Relaxed structures from a DFT study of interstitial H near the interface of amorphous HfO2 on amorphous InGaZn4O7

They can include metastable forms and reference structures, such as a clean host or a free molecule. Learned potentials proposed many of the starting structures, and made any amorphous part.

A periodic cell (Ga22HHf80In22O314Zn88, charge +1), relaxed in HSE06:
527
Lattice="11 11 0 -11 11 0 0 0 26.5684" pbc="T T T"
O -6.612 8.621 0.142
O 4.389 8.621 0.136
O -0.055 7.114 0.542
O -0.048 18.1 0.543
O 2.955 6.482 0.651
O 2.936 17.487 0.67
In 1.446 2.513 0.868
O -4.229 8.95 0.908
O 6.783 8.956 0.895
O -1.282 9.491 0.879
In 1.457 13.487 0.855
O -1.279 20.485 0.865
Zn -3.656 7.085 1.109
Zn 0.192 10.736 1.13
Zn -3.647 18.09 1.098
Zn 0.165 21.777 1.053
O -4.834 5.535 1.319
O -4.824 16.539 1.308
Zn -5.093 12.792 1.423
Zn 5.915 12.782 1.419
O 1.287 4.479 1.474
Zn -8.14 8.369 1.466
Zn 2.876 8.362 1.45
O -9.125 9.972 1.481
O 1.885 9.957 1.54
O -5.828 10.977 1.499
O 5.163 10.97 1.504
O 1.279 15.454 1.462
In -3.02 10.487 1.571
In 7.991 10.495 1.561
O -0.138 1.57 2.027
Zn 4.427 6.017 1.967
O -0.148 12.561 2.026
Zn 4.424 17.025 1.976
Zn -0.83 7.896 2.185
Zn -7.67 11.075 2.161
Zn 3.34 11.071 2.192
Zn -0.824 18.905 2.18
O -3.178 12.421 2.261
O 7.823 12.416 2.286
Zn -5.464 9.144 2.5
Zn 5.552 9.139 2.486
O -8.377 12.87 2.478
O 2.617 12.863 2.482
O -5.615 14.235 2.566
O 5.395 14.218 2.577
O -2.109 4.108 2.696
Zn -4.09 4.358 2.709
O -2.11 15.105 2.695
Zn -4.091 15.366 2.706
Ga -1.7 2.349 2.775
O -2.569 7.229 2.784
Ga -1.706 13.346 2.782
O -2.563 18.228 2.778
O -6.764 7.805 2.882
O 4.251 7.803 2.874
Zn 1.48 5.174 3.22
Zn 1.479 16.166 3.205
O 3.462 5.424 3.617
O -3.948 9.949 3.568
O 7.056 9.945 3.563
O 3.458 16.418 3.615
Zn 0.989 1.846 3.731
O 0.115 6.504 3.661
Zn 0.984 12.85 3.732
In -7.261 14.213 3.737
In 3.741 14.209 3.735
O 0.12 17.499 3.658
O -0.732 9.167 3.916
O -0.734 20.164 3.915
O -7.01 10.578 4.01
O 3.996 10.579 4.032
In -1.958 5.691 4.131
In -1.954 16.692 4.128
O 1.734 3.532 4.44
Zn -2.781 8.66 4.421
Zn 8.219 8.655 4.412
Zn -5.215 11.22 4.4
Zn 5.797 11.216 4.4
O 1.732 14.532 4.436
O -1.034 1.873 4.508
O -1.039 12.871 4.509
O -3.912 4.876 4.626
Ga 3.642 7.058 4.592
O 2.198 8.345 4.596
O -3.911 15.877 4.624
Ga 3.626 18.045 4.608
O 2.192 19.348 4.591
Zn -0.852 10.932 4.739
Zn 10.144 10.933 4.731
Ga 0.408 7.947 4.776
Ga 0.405 18.944 4.774
O -5.974 13.079 5.034
O 5.024 13.077 5.039
O -9.718 11.303 5.102
O 1.28 11.302 5.104
Ga -8.259 10.028 5.172
Ga 2.741 10.027 5.182
Zn -4.629 14.368 5.509
Zn 6.369 14.366 5.506
O -2.716 7.186 5.669
O -5.945 7.391 5.707
O 5.059 7.392 5.708
O -2.713 18.185 5.666
Zn 1.051 4.681 5.925
O -0.952 4.956 5.864
Zn 1.053 15.684 5.916
O -0.95 15.957 5.862
Zn -1.426 3.059 6.106
Zn -4.473 6.146 6.09
O -2.096 10.418 6.123
O 8.909 10.421 6.124
Zn -1.426 14.06 6.109
Zn -4.47 17.146 6.091
O 2.375 6.081 6.293
O 2.386 17.087 6.277
O -4.982 10.857 6.386
O 6.022 10.855 6.387
O 0.082 7.932 6.576
O 0.085 18.928 6.575
Ga 1.195 1.346 6.657
Ga 1.196 12.345 6.66
O -3.223 13.425 6.744
O 7.777 13.425 6.745
Zn -5.636 8.987 6.762
Zn 5.367 8.988 6.764
Zn -6.32 12.318 6.772
Zn 4.681 12.312 6.772
O 0.471 2.989 6.932
O -7.695 9.509 6.885
O 3.306 9.505 6.893
O 0.473 13.989 6.928
O -5.636 15.516 6.901
O 5.365 15.517 6.9
Ga -3.308 11.514 6.95
Ga 7.695 11.514 6.952
In -1.534 6.567 7.326
In -1.534 17.568 7.325
Zn -0.809 9.565 7.37
O -8.138 12.132 7.408
O 2.862 12.128 7.41
Zn -0.806 20.565 7.369
Zn 3.711 5.303 7.501
Zn 3.713 16.303 7.499
Zn 1.991 7.651 7.563
Zn 1.992 18.656 7.558
O 0.13 0.29 7.722
O 0.125 11.29 7.722
O -3.364 5.535 7.996
O -3.365 16.536 7.993
O -4.653 8.35 8.368
O 6.349 8.35 8.37
In -4.417 14.672 8.436
In 6.586 14.67 8.432
Ga -8.329 10.461 8.473
Ga 2.672 10.458 8.479
O -5.752 13.032 8.506
O 5.25 13.03 8.506
Zn 0.649 3.893 8.729
O -0.32 5.576 8.739
Zn 0.648 14.89 8.726
O -0.321 16.572 8.735
O -1.604 8.391 8.752
O 1.47 9.085 8.847
O -3.296 11.267 8.757
O 7.707 11.268 8.759
O -1.601 19.391 8.751
O 1.472 20.087 8.842
O 2.615 4.152 8.913
O 3.502 6.898 8.865
O 2.615 15.151 8.904
O 3.497 17.898 8.862
Zn -7.671 13.36 9.216
Zn 3.33 13.359 9.214
Ga 0.258 0.923 9.453
Zn -6.363 8.359 9.475
Zn 4.639 8.359 9.48
Ga 0.258 11.921 9.454
In -4.254 6.467 9.617
O -6.801 10.255 9.601
O 4.2 10.255 9.606
Zn -5.253 11.54 9.616
Zn 5.749 11.54 9.618
In -4.253 17.47 9.616
O -0.299 2.592 9.82
In -3.292 9.349 9.803
In 7.712 9.351 9.803
O -8.942 11.777 9.835
O 2.058 11.775 9.836
O -0.297 13.591 9.821
O -5.639 15.909 10.039
O 5.357 15.908 10.034
In -0.064 8.939 10.287
In -0.058 19.942 10.287
O -0.871 10.871 10.391
O 10.13 10.873 10.392
Zn -2.743 12.362 10.437
Zn 8.259 12.365 10.437
O -3.63 14.132 10.408
O 7.371 14.134 10.407
In 3.313 5.517 10.461
Ga -0.724 5.928 10.469
In 3.308 16.513 10.455
Ga -0.722 16.928 10.466
O -2.57 6.125 10.886
O -4.937 7.991 10.865
O 6.071 7.996 10.867
O -2.568 17.125 10.882
O -6.921 13.097 11.049
O 4.079 13.096 11.046
O 0.513 7.135 11.081
O -4.092 10.987 11.093
O 6.912 10.988 11.095
O 0.52 18.133 11.071
Zn -5.428 14.359 11.369
Zn 5.572 14.359 11.363
O -2.071 8.87 11.489
In -7.666 10.989 11.535
In 3.336 10.991 11.537
O -2.064 19.87 11.488
Zn -2.575 4.277 11.643
Zn -2.574 15.277 11.638
O -0.576 4.564 11.719
O -0.576 15.564 11.717
Zn -0.232 2.636 11.776
Zn -0.231 13.635 11.778
O -9.398 9.818 11.937
O 1.603 9.824 11.944
O 2.308 4.616 12.087
O 3.708 6.935 12.057
O 2.303 15.609 12.077
O 3.707 17.919 12.07
Zn 2.053 7.972 12.169
Zn -1.576 10.623 12.238
Zn 9.423 10.624 12.238
Zn 2.052 18.966 12.168
O -1.917 12.606 12.291
O 9.083 12.608 12.294
Zn -8.25 13.682 12.403
Zn 2.753 13.681 12.406
Zn -2.702 18.394 12.548
Zn -2.703 7.394 12.552
Ga -5.836 7.955 12.571
Ga 5.165 7.96 12.57
O -6.291 9.742 12.586
O 4.713 9.748 12.593
Zn -4.634 10.79 12.94
Zn 6.373 10.791 12.942
O 1.023 1.847 12.978
O 1.024 12.85 12.984
Zn 0.556 5.463 13.077
Zn 0.55 16.461 13.078
O -5.856 15.021 13.175
O 5.146 15.02 13.168
O -4.465 7.036 13.428
O 6.537 7.04 13.426
O -7.277 11.946 13.459
O 3.723 11.953 13.459
O -2.82 4.111 13.569
Zn 3.48 5.111 13.639
O -2.82 15.108 13.563
Zn 3.487 16.125 13.612
Zn -9.955 10.874 13.692
Zn 1.046 10.876 13.697
O 1.392 7.135 13.781
O -4.462 12.623 13.782
O 6.544 12.624 13.783
O 1.384 18.134 13.777
O -1.454 6.672 13.892
O -0.799 9.984 13.879
Ga -2.735 13.279 13.855
Ga 8.27 13.281 13.86
O -1.455 17.668 13.888
O -0.802 20.985 13.881
Zn -4.513 5.091 13.987
Zn -4.511 16.095 13.977
Zn -0.255 8.134 14.331
O -3.842 9.598 14.287
O 7.162 9.6 14.289
Zn -0.263 19.133 14.332
O 2.953 3.206 14.409
O 2.96 14.214 14.415
O -0.071 4.281 14.645
Zn -6.933 10.269 14.608
Zn 4.07 10.272 14.61
O -0.071 15.279 14.648
O -6.495 8.216 14.73
O 4.506 8.213 14.732
Hf -6.195 13.24 14.68
Hf 4.811 13.244 14.676
O -8.825 9.737 14.898
O 2.179 9.742 14.909
Hf 1.131 2.701 14.987
Hf 1.139 13.706 14.988
O -1.711 12.533 15.182
O 9.297 12.54 15.188
Hf -1.722 5.27 15.355
Hf 2.571 7.725 15.428
Hf -2.267 10.339 15.37
Hf 8.735 10.34 15.374
Hf -1.725 16.27 15.355
O 3.104 16.771 15.427
Hf 2.565 18.726 15.42
O 3.096 5.767 15.451
Hf -4.503 7.855 15.525
Hf 6.501 7.854 15.526
O -3.735 5.908 15.622
O -10.034 11.868 15.601
O 0.966 11.877 15.61
O -3.738 16.903 15.616
O -6.233 11.697 16.022
O 4.768 11.704 16.02
O -5.902 14.775 16.042
O 5.119 14.785 16.03
O -2.538 8.359 16.112
O -2.535 19.357 16.11
O -2.805 3.779 16.248
O 0.636 7.959 16.162
O -2.806 14.774 16.243
O 0.632 18.957 16.159
O -0.762 10.013 16.619
O -3.469 11.465 16.555
O 7.531 11.474 16.551
O -0.764 21.011 16.626
O 1.824 3.317 16.814
O 1.828 14.328 16.821
Hf -9.705 10.284 16.863
Hf 1.296 10.287 16.868
O -5.63 6.566 17.018
O 5.382 6.572 17.021
O -5.139 9.102 17.011
O 5.866 9.109 17.007
Hf 3.383 4.628 17.123
O -1.186 6.038 17.145
Hf 3.39 15.639 17.097
O -1.188 17.036 17.142
O -8.115 8.771 17.193
O 2.89 8.766 17.204
Hf -2.273 13.073 17.218
Hf 8.727 13.077 17.226
Hf -4.411 4.721 17.374
Hf -4.412 15.715 17.373
Hf -0.924 8.052 17.451
Hf -0.922 19.048 17.458
Hf -5.159 11.065 17.664
Hf 5.843 11.073 17.662
O -0.754 3.512 18.063
O -9.069 11.7 18.08
O 1.928 11.704 18.086
O -0.76 14.513 18.071
Hf -6.547 7.926 18.185
Hf 4.472 7.929 18.187
O -0.856 1.04 18.302
O 2.981 6.217 18.324
O -0.863 12.038 18.305
O -3.765 13.846 18.327
O 7.241 13.869 18.335
O 2.96 17.214 18.297
Hf 0.903 2.304 18.516
Hf 0.902 13.312 18.517
O -6.12 15.251 18.503
O 4.871 15.252 18.488
O 0.296 9.405 18.649
O 0.307 20.397 18.648
O -3.33 16.799 18.749
O -3.326 5.825 18.763
O -2.259 8.658 18.921
O -2.263 19.666 18.919
O -6.275 9.874 18.968
O 4.731 9.881 18.966
O -3.515 11.266 19.012
O 7.489 11.287 19.009
O 2.32 3.788 19.218
Hf -1.451 5.085 19.193
O -5.911 12.478 19.225
O 5.082 12.489 19.213
O 2.303 14.786 19.246
Hf -1.467 16.092 19.193
O 0.328 6.873 19.363
O 0.306 17.861 19.361
Hf -1.646 10.599 19.559
Hf 9.356 10.604 19.565
O -5.377 7.404 19.818
O 5.635 7.434 19.838
Hf 1.862 5.672 20.08
Hf -6.823 14.219 20.092
Hf 4.178 14.224 20.082
Hf 1.854 16.678 20.073
Hf -3.349 7.636 20.259
Hf 7.657 7.694 20.302
Hf -3.812 12.961 20.301
Hf 7.196 12.975 20.312
O -2.359 3.626 20.386
Hf 1.05 8.74 20.359
O -2.379 14.621 20.388
Hf 1.057 19.755 20.362
O 0.628 1.992 20.526
O 0.612 12.989 20.525
O 2.76 7.568 20.619
O -8.611 10.298 20.561
O 2.384 10.283 20.552
Hf -6.652 10.955 20.56
Hf 4.342 10.965 20.55
O 2.768 18.584 20.57
O -0.054 4.663 20.726
O -0.078 15.66 20.749
O 8.974 12.113 20.847
O -1.997 6.391 20.916
O -2.035 12.103 20.851
O -2.014 17.402 20.921
O -0.139 10.326 21.062
O -5.107 14.394 21.118
O 5.889 14.404 21.108
O 3.607 16.055 21.141
O -0.126 21.333 21.057
O 3.574 4.987 21.186
O -7.675 12.65 21.191
O 3.306 12.649 21.174
O -2.673 9.485 21.293
O 8.351 9.51 21.289
O -4.841 11.484 21.43
O 6.146 11.508 21.426
Hf -0.995 2.72 21.572
Hf -6.324 7.362 21.639
Hf -1.012 13.713 21.566
Hf 4.683 7.402 21.666
Hf -9.426 11.693 21.833
Hf 1.564 11.678 21.812
O -6.283 9.412 21.885
O 4.693 9.449 21.905
O -4.297 7.907 22.136
O -0.055 7.989 22.077
O -0.068 18.991 22.075
O 6.701 7.996 22.164
O 1.402 5.95 22.309
O 1.416 16.975 22.287
Hf -0.765 5.877 22.444
Hf -0.75 16.88 22.424
O 5.743 5.891 22.633
O -5.353 5.844 22.682
Hf -4.384 9.968 22.665
Hf 6.574 10.048 22.729
O -3.153 13.516 22.692
O 7.852 13.514 22.672
Hf -1.147 9.833 22.842
Hf 9.861 9.861 22.841
O -0.157 1.161 22.943
O -0.133 12.218 22.947
Hf -4.449 15.088 22.944
O 1.767 3.304 23.026
O -9.339 9.726 23.004
O 1.636 9.742 23.013
O 1.861 14.409 23.012
Hf 6.57 15.061 22.958
Hf 2.987 4.729 23.147
Hf 3.126 15.828 23.136
O -0.706 3.939 23.193
O -0.688 14.904 23.22
O 3.531 18.217 23.343
O -2.757 5.492 23.393
O 3.552 7.253 23.354
O -2.712 16.497 23.403
Hf 1.525 7.717 23.468
O -2.738 10.891 23.537
Hf 1.507 18.723 23.466
O 8.271 10.886 23.562
O 4.658 14.482 23.644
O -6.349 14.506 23.652
O -2.204 8.279 23.795
O -8.662 12.012 23.788
O 2.32 12.048 23.773
O -2.191 19.29 23.81
Hf -3.914 7.057 24.108
Hf -3.895 18.081 24.091
O -5.273 11.612 24.216
O 5.723 11.583 24.229
Hf 0.676 13.574 24.388
Hf 0.553 2.465 24.491
O -0.052 6.727 24.471
O -4.957 8.885 24.477
O 6.029 8.876 24.504
O -0.046 17.706 24.473
Hf -3.408 12.476 24.592
O -0.236 9.662 24.723
Hf 7.759 12.507 24.659
O -0.196 20.633 24.714
Hf 4.068 12.89 24.844
Zn -1.849 4.129 24.894
O 2.453 5.694 24.872
Hf -6.97 12.911 24.857
Zn -1.848 15.232 24.89
O 2.47 16.662 24.894
Hf -9.155 10.436 24.997
Hf 1.813 10.456 24.985
O -3.734 14.583 24.961
O 7.201 14.589 24.963
O -1.453 2.092 25.101
O 5.591 6.115 25.244
O -1.475 12.962 25.19
O -5.426 6.125 25.271
O 2.153 8.44 25.27
O 2.166 19.418 25.268
Hf -7.116 7.169 25.491
Hf 3.907 7.174 25.47
O 2.413 2.898 25.643
Hf -1.163 8.09 25.641
O 2.413 13.886 25.633
Hf -1.154 19.087 25.641
O -0.003 4.101 25.736
O -7.321 11.031 25.729
O 3.645 11.025 25.726
O -0.033 15.078 25.727
H -1.05 12.39 25.843
O -2.813 6.974 25.902
O -2.797 17.95 25.897
O 0.817 0.876 26.047
Hf -5.443 10.167 26.063
Hf 5.548 10.184 26.061
O 0.752 11.881 26.057
Zn -5.054 15.405 26.245
O -3.694 11.342 26.279
O 7.282 11.374 26.307
O -5.806 13.579 26.323
Zn 5.913 15.397 26.26
Hf 1.092 5.639 26.41
O 5.139 13.584 26.354
Hf 1.088 16.623 26.408
